Relaxed structures from a DFT study of SiH3N(C(CH3)(NCH3))(CH3) adsorbed on Si-terminated IrSi(011) (axes b < a < c)

They can include metastable forms and reference structures, such as a clean host or a free molecule. Learned potentials proposed many of the starting structures, and made any amorphous part.

A slab (C4H12Ir48N2Si49), relaxed in rev-vdW-DF2 with the first 48 atoms held:
115
Lattice="13.176 0 0 -5.5698 11.9409 0 0 0 25" pbc="T T F"
Si 6.923 2.416 6
Si -0.296 2.818 6
Si 2.237 5.401 6
Si 8.194 5.803 6
Si -2.449 8.386 6
Si 3.507 8.788 6
Si 6.04 11.371 6
Si -1.179 11.774 6
Ir 0.398 0.6 6.788
Ir 4.62 2.107 6.788
Ir 8.888 3.585 6.788
Ir -0.066 5.092 6.788
Ir 4.201 6.571 6.788
Ir 8.423 8.078 6.788
Ir -0.485 9.556 6.788
Ir 3.737 11.063 6.788
Ir 6.696 0.194 7.05
Ir 10.963 1.672 7.05
Ir 2.009 3.179 7.05
Ir 6.277 4.657 7.05
Ir -2.677 6.164 7.05
Ir 1.59 7.643 7.05
Ir 5.812 9.15 7.05
Ir -3.096 10.628 7.05
Si 2.703 0.961 7.837
Si 8.66 1.364 7.837
Si 11.193 3.947 7.837
Si 3.973 4.349 7.837
Si 6.506 6.932 7.837
Si -0.713 7.334 7.837
Si 1.82 9.917 7.837
Si 7.777 10.319 7.837
Si 12.434 0.724 8.916
Si 5.215 1.126 8.916
Si 7.747 3.709 8.916
Si 0.528 4.111 8.916
Si 3.061 6.694 8.916
Si 9.018 7.096 8.916
Si -1.625 9.68 8.916
Si 4.331 10.082 8.916
Ir 10.131 0.415 9.704
Ir 1.222 1.894 9.704
Ir 5.444 3.401 9.704
Ir 9.712 4.879 9.704
Ir 0.758 6.386 9.704
Ir 5.025 7.864 9.704
Ir -3.929 9.371 9.704
Ir 0.339 10.849 9.704
Ir 7.525 1.504 9.91
Ir -1.38 2.981 9.933
Ir 2.843 4.492 9.918
Ir 7.116 5.969 9.918
Ir -1.848 7.48 9.919
Ir 2.435 8.952 9.918
Ir 6.65 10.466 9.937
Ir -2.265 11.934 9.905
Si 3.517 2.269 10.74
Si 9.494 2.667 10.725
Si -1.176 5.27 10.738
Si 4.828 5.641 10.746
Si 0.143 8.623 10.735
Si 2.634 11.23 10.734
Si 7.299 8.258 10.763
Si -4.57 11.615 10.785
Si 0.127 2.114 11.867
Si 6.151 2.507 11.884
Si 8.612 5.135 11.88
Si 1.469 5.49 11.88
Si 3.963 8.128 11.888
Si -3.26 8.487 11.891
Si -0.793 11.095 11.867
Si 5.307 11.441 11.862
Ir 6.845 0.281 12.573
Ir 11.022 1.828 12.646
Ir 2.159 3.258 12.588
Ir 6.313 4.835 12.609
Ir -2.517 6.268 12.603
Ir 1.625 7.833 12.589
Ir -3.119 10.843 12.56
Ir 5.987 9.261 12.681
Ir 4.204 1.344 12.802
Ir 8.398 2.881 12.802
Ir -0.475 4.333 12.776
Ir 3.702 5.872 12.804
Ir 8.01 7.319 12.783
Ir -1.008 8.854 12.782
Ir 3.329 10.308 12.795
Ir 7.467 11.798 13.194
Si 9.089 0.643 13.381
Si 4.42 3.629 13.401
Si 10.366 4.057 13.41
Si -0.254 6.614 13.396
Si 5.687 7.023 13.425
Si 0.976 10.014 13.4
Si 1.901 1.059 13.472
Si 8.311 9.569 13.654
H 12.01 1.148 13.95
H -2.49 9.289 15.206
Si 6.521 11.233 15.308
N 8.616 9.182 15.459
H 5.075 11.594 15.471
H -3.063 7.655 15.607
C -3.211 8.727 15.819
H 4.354 9.408 15.884
N 6.435 9.532 16.036
C 7.562 8.849 16.223
H 7.277 11.895 16.429
C 5.151 9.047 16.549
H 7.405 6.77 16.623
H 5.109 7.95 16.552
H -3.003 8.941 16.877
C 7.627 7.7 17.179
H 8.632 7.589 17.6
H 4.959 9.425 17.567
H 6.904 7.8 17.996

A slab (C4H12Ir48N2Si49), relaxed in rev-vdW-DF2 with the first 48 atoms held:
115
Lattice="13.176 0 0 -5.5698 11.9409 0 0 0 25" pbc="T T F"
Si 6.923 2.416 6
Si -0.296 2.818 6
Si 2.237 5.401 6
Si 8.194 5.803 6
Si -2.449 8.386 6
Si 3.507 8.788 6
Si 6.04 11.371 6
Si -1.179 11.774 6
Ir 0.398 0.6 6.788
Ir 4.62 2.107 6.788
Ir 8.888 3.585 6.788
Ir -0.066 5.092 6.788
Ir 4.201 6.571 6.788
Ir 8.423 8.078 6.788
Ir -0.485 9.556 6.788
Ir 3.737 11.063 6.788
Ir 6.696 0.194 7.05
Ir 10.963 1.672 7.05
Ir 2.009 3.179 7.05
Ir 6.277 4.657 7.05
Ir -2.677 6.164 7.05
Ir 1.59 7.643 7.05
Ir 5.812 9.15 7.05
Ir -3.096 10.628 7.05
Si 2.703 0.961 7.837
Si 8.66 1.364 7.837
Si 11.193 3.947 7.837
Si 3.973 4.349 7.837
Si 6.506 6.932 7.837
Si -0.713 7.334 7.837
Si 1.82 9.917 7.837
Si 7.777 10.319 7.837
Si 12.434 0.724 8.916
Si 5.215 1.126 8.916
Si 7.747 3.709 8.916
Si 0.528 4.111 8.916
Si 3.061 6.694 8.916
Si 9.018 7.096 8.916
Si -1.625 9.68 8.916
Si 4.331 10.082 8.916
Ir 10.131 0.415 9.704
Ir 1.222 1.894 9.704
Ir 5.444 3.401 9.704
Ir 9.712 4.879 9.704
Ir 0.758 6.386 9.704
Ir 5.025 7.864 9.704
Ir -3.929 9.371 9.704
Ir 0.339 10.849 9.704
Ir 7.525 1.508 9.914
Ir -1.376 2.975 9.91
Ir 2.834 4.488 9.909
Ir 7.116 5.965 9.897
Ir -1.848 7.476 9.915
Ir 2.428 8.947 9.916
Ir 6.643 10.46 9.915
Ir -2.259 11.933 9.913
Si 3.509 2.279 10.744
Si 9.509 2.652 10.737
Si -1.179 5.259 10.739
Si 4.816 5.637 10.725
Si 7.316 8.243 10.745
Si 0.135 8.622 10.746
Si 2.632 11.23 10.74
Si -4.554 11.61 10.748
Si 0.118 2.151 11.885
Si 6.11 2.509 11.906
Si 8.605 5.135 11.873
Si 1.454 5.481 11.879
Si 3.916 8.113 11.888
Si -3.229 8.478 11.883
Si -0.772 11.101 11.879
Si 5.263 11.458 11.883
Ir 6.297 4.842 12.525
Ir 6.849 0.289 12.585
Ir 10.982 1.858 12.59
Ir 2.176 3.27 12.598
Ir -2.527 6.263 12.604
Ir 1.615 7.819 12.604
Ir 5.965 9.242 12.6
Ir -3.076 10.815 12.598
Ir 4.202 1.349 12.787
Ir 8.367 2.886 12.793
Ir -0.492 4.338 12.797
Ir 3.686 5.84 12.785
Ir 8.011 7.323 12.808
Ir -0.992 8.863 12.807
Ir 3.321 10.307 12.803
Ir 7.493 11.849 12.811
Si 9.103 0.652 13.405
Si 1.872 1.066 13.422
Si 10.344 4.046 13.414
Si -0.277 6.627 13.396
Si 5.673 7.008 13.383
Si 8.22 9.606 13.411
Si 0.988 10.019 13.412
Si 4.404 3.63 13.582
H 5.825 1.783 15.239
H 0.966 4.768 15.202
H 6.975 3.124 15.409
N 4.891 3.645 15.411
C 6 2.738 15.756
H 2.398 7.116 15.965
C 4.688 4.743 16.138
N 3.463 5.314 16.107
H 4.142 7.33 16.113
H 2.312 2.91 16.2
Si 1.951 4.346 16.227
H 6.311 6.096 16.191
C 3.296 6.732 16.474
H 6.023 2.558 16.84
C 5.797 5.404 16.889
H 6.549 4.677 17.214
H 1.449 4.734 17.587
H 3.178 6.859 17.562
H 5.441 5.978 17.752

A slab (C4H12Ir48N2Si49), relaxed in rev-vdW-DF2 with the first 48 atoms held:
115
Lattice="13.176 0 0 -5.5698 11.9409 0 0 0 25" pbc="T T F"
Si 6.923 2.416 6
Si -0.296 2.818 6
Si 2.237 5.401 6
Si 8.194 5.803 6
Si -2.449 8.386 6
Si 3.507 8.788 6
Si 6.04 11.371 6
Si -1.179 11.774 6
Ir 0.398 0.6 6.788
Ir 4.62 2.107 6.788
Ir 8.888 3.585 6.788
Ir -0.066 5.092 6.788
Ir 4.201 6.571 6.788
Ir 8.423 8.078 6.788
Ir -0.485 9.556 6.788
Ir 3.737 11.063 6.788
Ir 6.696 0.194 7.05
Ir 10.963 1.672 7.05
Ir 2.009 3.179 7.05
Ir 6.277 4.657 7.05
Ir -2.677 6.164 7.05
Ir 1.59 7.643 7.05
Ir 5.812 9.15 7.05
Ir -3.096 10.628 7.05
Si 2.703 0.961 7.837
Si 8.66 1.364 7.837
Si 11.193 3.947 7.837
Si 3.973 4.349 7.837
Si 6.506 6.932 7.837
Si -0.713 7.334 7.837
Si 1.82 9.917 7.837
Si 7.777 10.319 7.837
Si 12.434 0.724 8.916
Si 5.215 1.126 8.916
Si 7.747 3.709 8.916
Si 0.528 4.111 8.916
Si 3.061 6.694 8.916
Si 9.018 7.096 8.916
Si -1.625 9.68 8.916
Si 4.331 10.082 8.916
Ir 10.131 0.415 9.704
Ir 1.222 1.894 9.704
Ir 5.444 3.401 9.704
Ir 9.712 4.879 9.704
Ir 0.758 6.386 9.704
Ir 5.025 7.864 9.704
Ir -3.929 9.371 9.704
Ir 0.339 10.849 9.704
Ir 7.522 1.504 9.912
Ir -1.377 2.977 9.906
Ir 2.838 4.492 9.899
Ir 7.113 5.965 9.915
Ir -1.846 7.469 9.92
Ir 2.43 8.95 9.913
Ir 6.639 10.456 9.914
Ir -2.257 11.932 9.905
Si 3.504 2.279 10.727
Si 9.502 2.659 10.729
Si 4.82 5.636 10.746
Si 0.136 8.62 10.74
Si 2.629 11.228 10.745
Si -4.556 11.616 10.728
Si -1.162 5.244 10.772
Si 7.314 8.243 10.755
Si 0.133 2.14 11.886
Si 6.135 2.509 11.882
Si 8.598 5.144 11.878
Si 1.457 5.48 11.879
Si 3.925 8.122 11.884
Si -3.227 8.463 11.884
Si -0.771 11.092 11.873
Si 5.258 11.451 11.88
Ir -3.087 10.812 12.545
Ir 6.845 0.291 12.588
Ir 10.983 1.857 12.563
Ir 2.184 3.269 12.561
Ir 6.296 4.837 12.604
Ir -2.511 6.255 12.617
Ir 1.614 7.823 12.592
Ir 5.974 9.254 12.62
Ir 4.189 1.326 12.769
Ir 8.372 2.884 12.792
Ir 3.693 5.876 12.804
Ir 8.012 7.324 12.818
Ir -0.994 8.859 12.804
Ir 3.32 10.309 12.814
Ir 7.5 11.861 12.778
Ir -0.47 4.326 12.876
Si 9.098 0.656 13.399
Si 4.405 3.622 13.414
Si 10.335 4.047 13.396
Si -0.264 6.634 13.423
Si 5.67 7.032 13.416
Si 8.232 9.62 13.41
Si 0.985 10.019 13.412
Si 1.883 1.054 13.571
H 0.125 3.444 14.64
N 1.948 0.838 15.469
H 4.009 1.188 15.522
H -1.977 11.408 15.634
H 5.951 11.377 15.69
C 3.291 0.476 15.959
N -0.278 1.016 16.019
Si -0.215 2.814 15.98
C 0.884 0.338 16.105
H 10.802 1.01 16.073
C 11.628 0.333 16.318
H 11.604 3.21 16.445
H 7.815 10.295 16.447
H -3.649 10.54 16.847
C -4.638 11.003 16.886
H 0.836 3.182 16.974
H 3.333 0.558 17.055
H 11.561 0.057 17.383
H -4.935 11.16 17.935

A slab (C4H12Ir48N2Si49), relaxed in rev-vdW-DF2 with the first 48 atoms held:
115
Lattice="13.176 0 0 -5.5698 11.9409 0 0 0 25" pbc="T T F"
Si 6.923 2.416 6
Si -0.296 2.818 6
Si 2.237 5.401 6
Si 8.194 5.803 6
Si -2.449 8.386 6
Si 3.507 8.788 6
Si 6.04 11.371 6
Si -1.179 11.774 6
Ir 0.398 0.6 6.788
Ir 4.62 2.107 6.788
Ir 8.888 3.585 6.788
Ir -0.066 5.092 6.788
Ir 4.201 6.571 6.788
Ir 8.423 8.078 6.788
Ir -0.485 9.556 6.788
Ir 3.737 11.063 6.788
Ir 6.696 0.194 7.05
Ir 10.963 1.672 7.05
Ir 2.009 3.179 7.05
Ir 6.277 4.657 7.05
Ir -2.677 6.164 7.05
Ir 1.59 7.643 7.05
Ir 5.812 9.15 7.05
Ir -3.096 10.628 7.05
Si 2.703 0.961 7.837
Si 8.66 1.364 7.837
Si 11.193 3.947 7.837
Si 3.973 4.349 7.837
Si 6.506 6.932 7.837
Si -0.713 7.334 7.837
Si 1.82 9.917 7.837
Si 7.777 10.319 7.837
Si 12.434 0.724 8.916
Si 5.215 1.126 8.916
Si 7.747 3.709 8.916
Si 0.528 4.111 8.916
Si 3.061 6.694 8.916
Si 9.018 7.096 8.916
Si -1.625 9.68 8.916
Si 4.331 10.082 8.916
Ir 10.131 0.415 9.704
Ir 1.222 1.894 9.704
Ir 5.444 3.401 9.704
Ir 9.712 4.879 9.704
Ir 0.758 6.386 9.704
Ir 5.025 7.864 9.704
Ir -3.929 9.371 9.704
Ir 0.339 10.849 9.704
Ir 7.527 1.505 9.912
Ir -1.376 2.978 9.915
Ir 2.838 4.487 9.906
Ir 7.107 5.963 9.92
Ir -1.851 7.474 9.909
Ir 2.433 8.952 9.9
Ir 6.642 10.461 9.915
Ir -2.26 11.929 9.913
Si 3.522 2.271 10.727
Si 9.505 2.653 10.748
Si -1.167 5.261 10.747
Si 7.314 8.244 10.743
Si 0.142 8.617 10.716
Si 2.631 11.231 10.737
Si -4.554 11.607 10.749
Si 4.8 5.641 10.781
Si 0.108 2.146 11.88
Si 6.156 2.507 11.874
Si 8.604 5.138 11.885
Si 1.443 5.497 11.882
Si 3.917 8.108 11.878
Si -3.236 8.47 11.877
Si -0.773 11.101 11.877
Si 5.265 11.463 11.883
Ir 1.603 7.829 12.546
Ir 6.852 0.29 12.591
Ir 10.987 1.861 12.601
Ir 2.172 3.273 12.554
Ir 6.295 4.851 12.62
Ir -2.497 6.258 12.578
Ir 5.965 9.244 12.604
Ir -3.073 10.809 12.6
Ir 4.202 1.343 12.793
Ir 8.38 2.895 12.812
Ir -0.462 4.347 12.8
Ir 8.013 7.324 12.807
Ir -1.006 8.833 12.758
Ir 3.324 10.306 12.796
Ir 7.498 11.847 12.816
Ir 3.678 5.879 12.903
Si 9.103 0.647 13.409
Si 1.873 1.067 13.414
Si 4.439 3.609 13.393
Si 10.371 4.053 13.401
Si 5.693 7.041 13.432
Si 8.223 9.608 13.412
Si 0.973 10.004 13.363
Si -0.25 6.629 13.596
H 2.614 5.571 14.548
N -0.322 6.786 15.506
H -2.465 6.941 15.687
H -1.77 5.313 15.823
H 3.411 8.926 15.816
Si 2.536 6.168 15.942
C -1.615 6.368 16.088
N 1.688 7.748 16.072
C 0.348 7.766 16.135
H -0.311 9.772 16.166
H 1.953 9.857 16.182
C 2.492 8.932 16.418
H 3.88 6.474 16.501
H 1.78 5.237 16.829
C -0.348 8.89 16.835
H -1.405 8.668 17
H -1.58 6.445 17.183
H 2.762 8.925 17.487
H 0.134 9.162 17.785
